Relaxed structures: RbHSe

In RbHSe, every Rb atom was replaced by Na or K. Each began in the structure of RbHSe, and the atoms and the lattice relaxed within its symmetry.

RbHSe (P21/m), relaxed in PBEsol (our DFT code) (doubtful):
{"group": "P2_1/m", "cell": {"a": 4.598, "b": 5.332, "c": 7.044, "beta": 102.43}, "sites": [["H", "2e", 0.4609, 0.75, 0.1035], ["Rb", "2e", 0.2454, 0.25, 0.2567], ["Se", "2e", 0.2493, 0.25, 0.7543]]}

RbHSe (P21/m), relaxed in BEEF-vdW (VASP):
{"group": "P2_1/m", "cell": {"a": 4.822, "b": 5.526, "c": 7.325, "beta": 101.21}, "sites": [["H", "2e", 0.4807, 0.75, 0.1194], ["Rb", "2e", 0.2446, 0.25, 0.2539], ["Se", "2e", 0.2455, 0.25, 0.7474]]}

RbHSe (P21/m), relaxed in rev-vdW-DF2 (Quantum ESPRESSO):
{"group": "P2_1/m", "cell": {"a": 4.583, "b": 5.417, "c": 7.09, "beta": 102.68}, "sites": [["H", "2e", 0.4585, 0.75, 0.1107], ["Rb", "2e", 0.2483, 0.25, 0.2549], ["Se", "2e", 0.2452, 0.25, 0.7507]]}

RbHSe (P21/m), relaxed in r2SCAN (VASP):
{"group": "P2_1/m", "cell": {"a": 4.68, "b": 5.392, "c": 7.141, "beta": 101.83}, "sites": [["H", "2e", 0.4693, 0.75, 0.1093], ["Rb", "2e", 0.2442, 0.25, 0.2555], ["Se", "2e", 0.2502, 0.25, 0.7525]]}

RbHSe (P21/m), relaxed in PBE0 (our DFT code):
{"group": "P2_1/m", "cell": {"a": 4.733, "b": 5.414, "c": 7.19, "beta": 101.22}, "sites": [["H", "2e", 0.4749, 0.75, 0.1123], ["Rb", "2e", 0.2427, 0.25, 0.256], ["Se", "2e", 0.2495, 0.25, 0.7519]]}

NaHSe (P21/m), relaxed in BEEF-vdW (VASP):
{"group": "P2_1/m", "cell": {"a": 4.16, "b": 4.733, "c": 6.245, "beta": 100.17}, "sites": [["H", "2e", 0.4498, 0.75, 0.1084], ["Na", "2e", 0.2487, 0.25, 0.2564], ["Se", "2e", 0.2318, 0.25, 0.7409]]}

NaHSe (P21/m), relaxed in rev-vdW-DF2 (Quantum ESPRESSO):
{"group": "P2_1/m", "cell": {"a": 4.079, "b": 4.69, "c": 6.181, "beta": 100.71}, "sites": [["H", "2e", 0.4384, 0.75, 0.1033], ["Na", "2e", 0.2499, 0.25, 0.2578], ["Se", "2e", 0.2324, 0.25, 0.7429]]}

NaHSe (P21/m), relaxed in r2SCAN (VASP):
{"group": "P2_1/m", "cell": {"a": 4.078, "b": 4.661, "c": 6.159, "beta": 100.19}, "sites": [["H", "2e", 0.4434, 0.75, 0.1042], ["Na", "2e", 0.2489, 0.25, 0.2569], ["Se", "2e", 0.2342, 0.25, 0.7438]]}

NaHSe (P21/m), relaxed in HSE06 (our DFT code):
{"group": "P2_1/m", "cell": {"a": 4.112, "b": 4.686, "c": 6.229, "beta": 100.4}, "sites": [["H", "2e", 0.4475, 0.75, 0.1039], ["Na", "2e", 0.2458, 0.25, 0.2607], ["Se", "2e", 0.2339, 0.25, 0.7441]]}

NaHSe (P21/m), relaxed in PBE0 (our DFT code):
{"group": "P2_1/m", "cell": {"a": 4.109, "b": 4.68, "c": 6.226, "beta": 100.48}, "sites": [["H", "2e", 0.4476, 0.75, 0.1032], ["Na", "2e", 0.2465, 0.25, 0.2606], ["Se", "2e", 0.2339, 0.25, 0.7441]]}

KHSe (P21/m), relaxed in BEEF-vdW (VASP) (doubtful: it relaxed to a cell whose proportions differ from the given one's by over 8%):
{"group": "P2_1/m", "cell": {"a": 4.615, "b": 5.27, "c": 7.0, "beta": 101.02}, "sites": [["H", "2e", 0.4731, 0.75, 0.1147], ["K", "2e", 0.2475, 0.25, 0.254], ["Se", "2e", 0.2416, 0.25, 0.7458]]}

KHSe (P21/m), relaxed in rev-vdW-DF2 (Quantum ESPRESSO) (doubtful: it relaxed to a cell whose proportions differ from the given one's by over 8%):
{"group": "P2_1/m", "cell": {"a": 4.381, "b": 5.167, "c": 6.762, "beta": 101.94}, "sites": [["H", "2e", 0.4492, 0.75, 0.1095], ["K", "2e", 0.2512, 0.25, 0.2551], ["Se", "2e", 0.2407, 0.25, 0.7485]]}

KHSe (P21/m), relaxed in r2SCAN (VASP) (doubtful: it relaxed to a cell whose proportions differ from the given one's by over 8%):
{"group": "P2_1/m", "cell": {"a": 4.473, "b": 5.158, "c": 6.824, "beta": 101.28}, "sites": [["H", "2e", 0.4609, 0.75, 0.1085], ["K", "2e", 0.2477, 0.25, 0.2557], ["Se", "2e", 0.2447, 0.25, 0.7502]]}

KHSe (P21/m), relaxed in HSE06 (our DFT code) (doubtful: it relaxed to a cell whose proportions differ from the given one's by over 8%):
{"group": "P2_1/m", "cell": {"a": 4.508, "b": 5.217, "c": 6.879, "beta": 100.7}, "sites": [["H", "2e", 0.4624, 0.75, 0.1139], ["K", "2e", 0.2451, 0.25, 0.2564], ["Se", "2e", 0.2445, 0.25, 0.7502]]}

KHSe (P21/m), relaxed in PBE0 (our DFT code) (doubtful: it relaxed to a cell whose proportions differ from the given one's by over 8%):
{"group": "P2_1/m", "cell": {"a": 4.505, "b": 5.213, "c": 6.875, "beta": 100.79}, "sites": [["H", "2e", 0.4622, 0.75, 0.1132], ["K", "2e", 0.2452, 0.25, 0.2563], ["Se", "2e", 0.2446, 0.25, 0.7503]]}

KHSe (P21/m), held on the lattice of RbHSe, relaxed in PBEsol (our DFT code) (doubtful):
{"group": "P2_1/m", "cell": {"a": 4.571, "b": 5.356, "c": 7.041, "beta": 102.08}, "sites": [["H", "2e", 0.4634, 0.75, 0.1117], ["K", "2e", 0.2446, 0.25, 0.2556], ["Se", "2e", 0.2422, 0.25, 0.7503]]}

KHSe (P21/m), held on the lattice of RbHSe, relaxed in BEEF-vdW (VASP):
{"group": "P2_1/m", "cell": {"a": 4.822, "b": 5.525, "c": 7.327, "beta": 101.32}, "sites": [["H", "2e", 0.4874, 0.75, 0.1221], ["K", "2e", 0.2446, 0.25, 0.255], ["Se", "2e", 0.2388, 0.25, 0.7439]]}

KHSe (P21/m), held on the lattice of RbHSe, relaxed in rev-vdW-DF2 (Quantum ESPRESSO):
{"group": "P2_1/m", "cell": {"a": 4.58, "b": 5.42, "c": 7.088, "beta": 102.63}, "sites": [["H", "2e", 0.4623, 0.75, 0.1153], ["K", "2e", 0.2473, 0.25, 0.2544], ["Se", "2e", 0.2402, 0.25, 0.7471]]}

KHSe (P21/m), held on the lattice of RbHSe, relaxed in r2SCAN (VASP):
{"group": "P2_1/m", "cell": {"a": 4.685, "b": 5.388, "c": 7.141, "beta": 101.88}, "sites": [["H", "2e", 0.4759, 0.75, 0.1129], ["K", "2e", 0.2446, 0.25, 0.2552], ["Se", "2e", 0.2435, 0.25, 0.7488]]}

KHSe (P21/m), held on the lattice of RbHSe, relaxed in HSE06 (our DFT code):
{"group": "P2_1/m", "cell": {"a": 4.742, "b": 5.414, "c": 7.192, "beta": 101.18}, "sites": [["H", "2e", 0.4828, 0.75, 0.1169], ["K", "2e", 0.2398, 0.25, 0.257], ["Se", "2e", 0.2415, 0.25, 0.7477]]}

KHSe (P21/m), held on the lattice of RbHSe, relaxed in PBE0 (our DFT code):
{"group": "P2_1/m", "cell": {"a": 4.736, "b": 5.411, "c": 7.185, "beta": 101.26}, "sites": [["H", "2e", 0.4821, 0.75, 0.1164], ["K", "2e", 0.2401, 0.25, 0.2568], ["Se", "2e", 0.2418, 0.25, 0.7479]]}
